Relaxed surfaces of Ti2InN (P4/nmm)

Miller indices refer to the conventional cell with roughly a = 3.0 Å, c = 12.3 Å. A slab's termination, or an adsorbate's site, needn't be the most stable one. Unless it was free, the lattice is the bulk crystal's, which may come from another functional.

A (001) slab (2 In, 2 N and 4 Ti atoms), relaxed in r2SCAN with the first 4 atoms held:
8
Lattice="3.0086 0 0 0 3.0086 0 0 0 25.0577" pbc="T T F"
N 0.752 0.752 11.427
Ti 2.256 2.256 11.556
Ti 0.752 0.752 13.502
N 2.256 2.256 13.63
In 2.256 2.256 7.389
Ti 0.752 0.752 9.414
Ti 2.256 2.256 15.643
In 0.752 0.752 17.669
